Relaxed structures: Zn0.1875Cd0.8125Se/Cd0.875Mg0.125S0.625Se0.375 on Zn0.125Cd0.875Se(001)

Each layer is strained to the substrate's lattice, and an alloy is one quasirandom cell.

Bulk Cd0.875Mg0.125S0.625Se0.375, strained in its (001) plane (14 Cd, 2 Mg, 10 S and 6 Se atoms), relaxed in r2SCAN+rVV10:
32
Lattice="8.5659 0 0 0 8.5659 0 0 0 11.4571" pbc="T T T"
Cd 4.313 4.216 0.679
Cd 4.307 0.065 0.786
Cd 8.532 4.282 0.752
Cd 8.538 0.004 0.858
S 2.162 0.023 2.186
Se 2.163 4.262 2.203
S 6.398 0.025 2.284
Se 6.397 4.268 2.305
Cd 2.206 6.489 3.619
Mg 6.345 6.504 3.6
Cd 2.142 2.079 3.685
Mg 6.415 2.073 3.664
S 4.34 2.122 4.995
S 8.504 2.121 4.988
S 4.34 6.443 5.008
Se 8.509 6.441 4.997
Cd 4.296 0.005 6.413
Cd 8.558 4.216 6.443
Cd 4.298 4.276 6.378
Cd 8.559 0.063 6.479
S 2.166 0.022 7.811
S 6.406 0.021 7.837
S 2.166 4.258 7.8
S 6.406 4.259 7.828
Cd 2.209 2.138 9.245
Cd 6.363 2.137 9.249
Cd 2.147 6.424 9.172
Cd 6.423 6.425 9.18
Se 0 2.113 10.713
S 4.289 2.112 10.717
Se 0 6.454 10.717
Se 4.286 6.451 10.724

A superlattice of the two layers (40 Cd, 4 Mg, 15 S, 33 Se and 4 Zn atoms), relaxed in r2SCAN:
96
Lattice="8.5659 0 0 0 8.5659 0 0 0 35.1592" pbc="T T T"
Cd 8.543 4.224 0.645
Zn 8.542 0.047 0.724
Cd 4.307 4.278 0.678
Cd 4.3 0.001 0.781
Se 2.006 0.013 2.129
Se 6.559 0.011 2.186
Se 2.124 4.276 2.172
Se 6.444 4.275 2.234
Cd 2.066 2.133 3.718
Cd 2.054 6.439 3.694
Cd 6.511 6.438 3.74
Cd 6.499 2.13 3.765
Se 4.271 6.429 5.144
Se 4.271 2.143 5.174
Se 0.015 2.149 5.402
Se 0.014 6.425 5.394
Zn 0.01 0.001 6.688
Zn 0.009 4.29 6.701
Cd 4.281 4.296 6.702
Cd 4.281 8.559 6.688
Se 2.029 0.002 8.086
Se 6.545 0.002 8.074
Se 2.02 4.288 8.116
Se 6.552 4.288 8.106
Cd 6.502 2.129 9.647
Cd 6.502 6.444 9.649
Cd 2.068 2.129 9.651
Cd 2.069 6.443 9.653
Se 4.285 2.153 11.095
Se 4.285 6.419 11.097
Se 0.002 2.037 11.304
Se 0.003 6.534 11.3
Cd 4.277 0.004 12.639
Zn 0.008 -0.001 12.699
Cd 0.006 4.287 12.719
Cd 4.276 4.285 12.661
Se 2.044 8.565 14.095
Se 6.524 8.564 14.071
Se 2.159 4.29 14.245
Se 6.406 4.29 14.224
Cd 2.11 2.095 15.72
Cd 6.452 2.092 15.686
Cd 2.125 6.477 15.734
Cd 6.438 6.48 15.703
Se 4.295 2.083 17.215
Se 8.549 2.101 17.288
Se 4.295 6.486 17.25
Se 8.55 6.471 17.288
Cd 4.322 4.267 18.69
Cd 8.521 4.288 18.77
Cd 4.31 0.023 18.869
Cd 8.534 0.001 18.908
S 2.151 0.015 20.243
Se 2.162 4.271 20.215
Se 6.395 4.271 20.336
S 6.407 0.015 20.352
Cd 2.142 2.095 21.717
Mg 6.418 2.077 21.707
Cd 2.197 6.474 21.67
Mg 6.354 6.491 21.65
S 4.34 2.124 23.031
S 8.504 2.122 23.028
S 4.342 6.442 23.048
Se 8.508 6.439 23.053
Cd 4.296 4.276 24.417
Cd 4.293 0.007 24.46
Cd 8.559 0.064 24.532
Cd 8.555 4.214 24.49
S 2.165 4.259 25.844
S 2.167 0.022 25.869
S 6.402 0.021 25.894
S 6.402 4.26 25.874
Cd 2.151 6.416 27.229
Cd 6.416 6.418 27.237
Cd 2.207 2.148 27.3
Cd 6.362 2.145 27.304
S 4.287 2.135 28.776
Se 8.565 2.123 28.762
Se 4.284 6.426 28.792
Se 8.565 6.441 28.767
Cd 4.318 4.212 30.247
Cd 8.54 0.001 30.345
Cd 4.304 0.067 30.268
Cd 8.535 4.28 30.275
S 2.163 0.022 31.663
S 6.396 0.019 31.756
Se 2.148 4.251 31.759
Se 6.422 4.253 31.858
Cd 2.195 6.511 33.128
Mg 6.355 6.522 33.091
Cd 2.123 2.04 33.212
Mg 6.428 2.026 33.178
S 8.495 1.98 34.538
S 4.345 2.103 34.485
S 4.349 6.458 34.489
Se 8.503 6.56 34.512
